Relaxed structures from a DFT study of interstitial H in amorphous Ga-Zn oxide (Ga:Zn = 1:2)

They can include metastable forms and reference structures, such as a clean host or a free molecule. Learned potentials proposed many of the starting structures, and made any amorphous part.

A periodic cell (Ga24HO84Zn48, charge -1), relaxed in r2SCAN:
157
Lattice="12.448 0 0 0 12.448 0 0 0 12.448" pbc="T T T"
O 6.462 0 0.134
Zn 8.831 2.701 0.096
Ga 11.635 4.358 0.1
Zn 6.095 10.473 0.068
Zn 12.289 10.495 0.145
Zn 6.403 4.364 0.291
Ga 8.931 5.806 0.297
O 10.763 5.947 0.295
Zn 9.321 8.942 0.292
Ga 8.322 12.218 0.275
O 11.368 12.182 0.324
Zn 4.772 7.261 0.529
O 0.893 4.703 0.713
Zn 11.944 7.408 0.748
O 2.928 12.398 0.665
Ga 2.405 1.687 0.803
O 10.679 2.972 0.827
O 2.927 7.646 0.856
Zn 11.949 1.478 0.991
O 7.061 2.669 0.988
O 4.006 2.551 1.13
O 5.739 8.971 1.207
Zn 5.563 1.324 1.283
O 6.046 5.997 1.294
Zn 2.207 10.764 1.479
Zn 7.169 7.652 1.723
O 8.983 12.033 1.933
O 8.672 5.222 2.052
O 8.819 8.526 2.092
O 1.169 2.1 2.189
O 0.345 10.746 2.159
Zn 10.854 11.622 2.315
Ga 1.108 4.063 2.465
O 0.189 7.849 2.508
Zn 10.117 4.094 2.671
Zn 2.391 7.324 2.727
Ga 4.929 9.553 2.796
O 3.507 10.672 2.823
Zn 7.379 2.505 2.938
Zn 4.185 3.289 3.044
Zn 6.939 5.266 2.992
O 6.352 0.834 3.061
O 2.736 4.635 3.085
O 11.913 4.662 3.078
O 11.452 0.821 3.307
Zn 7.616 11.801 3.254
O 9.181 2.617 3.428
O 4.196 7.931 3.398
Ga 0.01 9.481 3.435
O 6.385 10.374 3.523
O 6.01 3.736 3.718
O 10.698 10.096 3.715
Ga 9.364 8.702 3.768
Ga 0.719 1.256 3.852
Zn 11.926 6.416 3.869
O 6.978 6.961 3.991
Zn 3.409 12.135 4.039
O 3.829 1.736 4.254
Ga 10.044 1.383 4.402
O 1.473 6.735 4.484
O 10.289 7.282 4.572
O 1.549 12.296 4.601
O 1.076 2.814 4.734
Zn 5.589 1.004 4.845
Ga 5.314 7.317 4.752
O 8.996 12.354 4.846
Zn 2.7 5.286 4.912
O 8.427 9.383 5.188
O 0.672 9.464 5.164
Zn 8.394 6.511 5.311
Zn 6.508 10.199 5.418
O 8.312 4.623 5.453
O 4.533 5.835 5.474
Zn 9.874 10.751 5.479
O 4.713 11.76 5.509
Zn 6.704 3.647 5.635
H 11.312 4.849 5.631
Zn 2.718 2.403 5.739
Zn 12.2 3.54 5.858
O 5.442 8.676 5.945
O 10.677 2.143 5.953
Ga 1.125 7.843 5.953
O 6.857 1.663 6.148
Zn 0.974 11.257 6.131
Zn 9.832 4.028 6.38
Zn 10.621 7.91 6.54
Zn 8.247 0.392 6.645
O 2.751 4.252 6.63
O 12.242 7.037 6.881
Zn 3.953 9.217 6.973
O 7.355 11.023 7.05
Ga 3.753 12.154 7.016
Ga 4.404 5.057 7.143
O 8.805 7.282 7.069
O 2.529 7.888 7.113
O 10.28 9.802 7.119
O 2.796 1.234 7.231
O 2.571 10.719 7.23
O 5.677 3.809 7.312
O 12.026 12.047 7.317
Zn 8.267 9.165 7.375
O 0.085 2.867 7.664
Ga 11.367 1.378 7.765
Zn 5.973 2.01 7.915
O 9.537 0.895 7.993
O 10.16 4.781 8.104
Zn 1.636 3.894 8.187
O 5.074 0.266 8.264
Zn 11.811 5.83 8.447
Ga 11.275 10.707 8.388
Ga 6.159 11.208 8.45
O 4.98 9.848 8.511
O 4.101 6.112 8.6
Ga 9.136 6.232 8.6
Ga 2.488 7.017 8.717
O 1.24 5.708 9.108
Zn 1.861 10.288 9.113
Zn 2.971 1.16 9.162
O 0.067 9.623 9.197
O 7.862 9.021 9.35
O 7.536 5.906 9.381
O 10.582 7.085 9.404
Zn 8.596 1.096 9.576
O 7.021 2.218 9.597
O 11.714 1.326 9.718
O 2.204 2.856 9.744
O 7.261 11.871 9.798
O 10.185 11.105 9.865
O 2.305 11.947 9.928
Zn 7.238 4.122 10.01
O 2.679 8.404 9.992
Zn 4.614 9.052 10.183
Ga 8.484 10.49 10.178
Ga 0.519 2.449 10.416
Zn 4.668 5.794 10.43
Zn 11.641 8.295 10.366
Zn 7.25 7.486 10.483
Zn 6.081 0.884 10.764
O 12.295 4.176 10.805
O 4.191 1.257 10.912
Zn 10.88 0.16 10.965
O 5.53 4.168 11.023
O 5.349 7.504 11.062
Zn 3.801 3.236 11.21
Ga 1.308 5.365 11.186
O 3.068 5.08 11.336
O 4.611 10.607 11.342
Ga 3.388 11.957 11.382
O 9.061 0.989 11.527
O 0.655 7.13 11.521
O 8.358 4.389 11.708
Ga 2.082 8.301 11.811
O 8.213 10.441 12.028
O 0.974 1.809 12.083
O 8.196 7.401 12.205
O 11.155 8.97 12.194
O 1.664 10.033 12.171

A periodic cell (Ga24HO84Zn48, charge -1), relaxed in HSE06:
157
Lattice="12.448 0 0 0 12.448 0 0 0 12.448" pbc="T T T"
O 6.464 0.004 0.125
Zn 8.838 2.705 0.096
Ga 11.642 4.364 0.106
Zn 6.089 10.478 0.059
Zn 12.29 10.487 0.158
Zn 6.404 4.361 0.285
Ga 8.933 5.802 0.3
O 10.761 5.941 0.308
Zn 9.312 8.943 0.289
Ga 8.318 12.217 0.267
O 11.385 12.186 0.323
Zn 4.78 7.274 0.526
O 0.894 4.705 0.721
Zn 11.942 7.407 0.748
O 2.913 12.397 0.651
Ga 2.41 1.683 0.812
O 10.688 2.975 0.82
O 2.932 7.64 0.849
Zn 11.964 1.485 0.974
O 7.07 2.672 0.989
O 4.008 2.532 1.147
O 5.744 8.982 1.211
Zn 5.58 1.326 1.287
O 6.05 5.999 1.289
Zn 2.207 10.769 1.477
Zn 7.171 7.655 1.706
O 8.981 12.017 1.917
O 8.666 5.213 2.046
O 8.825 8.51 2.089
O 1.165 2.092 2.189
O 0.346 10.738 2.164
Zn 10.857 11.633 2.317
Ga 1.105 4.055 2.464
O 0.195 7.853 2.511
Zn 10.116 4.094 2.673
Zn 2.393 7.345 2.724
Ga 4.938 9.562 2.801
O 3.523 10.682 2.807
Zn 7.386 2.51 2.938
Zn 6.929 5.275 2.988
O 6.362 0.839 3.065
Zn 4.185 3.274 3.054
O 2.727 4.609 3.098
O 11.918 4.658 3.081
Zn 7.622 11.809 3.249
O 11.452 0.811 3.329
O 9.19 2.612 3.431
O 4.199 7.945 3.397
Ga 0.006 9.479 3.436
O 6.39 10.38 3.528
O 6.017 3.736 3.716
O 10.696 10.087 3.706
Ga 0.718 1.247 3.849
Ga 9.372 8.691 3.757
Zn 11.937 6.412 3.873
O 6.967 6.952 4.005
Zn 3.408 12.122 4.051
O 3.833 1.73 4.267
Ga 10.047 1.386 4.412
O 1.477 6.747 4.487
O 10.291 7.279 4.562
O 1.549 12.293 4.6
O 1.073 2.793 4.736
Zn 5.59 0.996 4.847
Ga 5.304 7.315 4.75
Zn 2.692 5.289 4.91
O 9.004 12.357 4.851
O 8.439 9.364 5.179
O 0.667 9.465 5.162
Zn 8.384 6.51 5.321
Zn 6.529 10.165 5.416
O 8.311 4.625 5.474
O 4.517 5.845 5.478
Zn 9.867 10.74 5.463
O 4.708 11.761 5.516
Zn 6.704 3.649 5.636
H 11.321 4.847 5.642
Zn 2.714 2.392 5.743
Zn 12.202 3.514 5.861
O 5.431 8.671 5.938
O 10.668 2.143 5.963
Ga 1.126 7.85 5.954
Zn 0.979 11.262 6.134
O 6.859 1.663 6.15
Zn 9.83 4.025 6.394
Zn 10.615 7.914 6.519
Zn 8.253 0.396 6.644
O 2.743 4.249 6.627
O 12.238 7.046 6.867
Zn 3.954 9.213 6.98
O 7.366 11.015 7.046
Ga 3.76 12.152 7.022
Ga 4.391 5.054 7.136
O 8.811 7.283 7.073
O 2.515 7.901 7.125
O 10.282 9.808 7.113
O 2.803 1.226 7.236
O 2.574 10.725 7.236
O 5.658 3.808 7.3
O 12.027 12.049 7.328
Zn 8.286 9.164 7.394
O 0.08 2.86 7.674
Ga 11.367 1.376 7.779
Zn 5.977 2.014 7.909
O 9.539 0.903 7.999
O 10.16 4.786 8.112
Zn 1.63 3.898 8.187
O 5.083 0.26 8.257
Zn 11.804 5.851 8.436
Ga 11.268 10.71 8.384
Ga 6.166 11.207 8.435
O 4.993 9.847 8.507
O 4.085 6.105 8.591
Ga 9.142 6.235 8.6
Ga 2.482 7.016 8.718
O 1.232 5.714 9.104
Zn 1.846 10.294 9.111
Zn 2.94 1.151 9.162
O 0.054 9.633 9.2
O 7.547 5.909 9.381
O 10.579 7.093 9.405
O 7.869 9.028 9.358
Zn 8.591 1.104 9.578
O 7.019 2.222 9.593
O 11.719 1.33 9.731
O 2.196 2.854 9.739
O 7.26 11.87 9.787
O 10.179 11.11 9.859
O 2.298 11.943 9.938
Zn 7.236 4.128 10.017
O 2.677 8.394 9.997
Zn 4.603 9.061 10.179
Ga 8.482 10.501 10.175
Ga 0.517 2.457 10.423
Zn 4.661 5.805 10.422
Zn 11.636 8.3 10.371
Zn 7.251 7.484 10.481
Zn 6.073 0.878 10.747
O 12.301 4.18 10.817
O 4.185 1.257 10.905
Zn 10.878 0.156 10.966
O 5.524 4.179 11.019
O 5.349 7.511 11.056
Zn 3.797 3.244 11.172
Ga 1.304 5.37 11.181
O 3.059 5.083 11.318
O 4.607 10.616 11.336
Ga 3.39 11.965 11.378
O 9.062 0.987 11.528
O 0.658 7.129 11.525
O 8.357 4.391 11.71
Ga 2.083 8.295 11.812
O 8.211 10.445 12.019
O 0.993 1.834 12.087
O 8.2 7.392 12.203
O 11.15 8.969 12.201
O 1.659 10.017 12.181
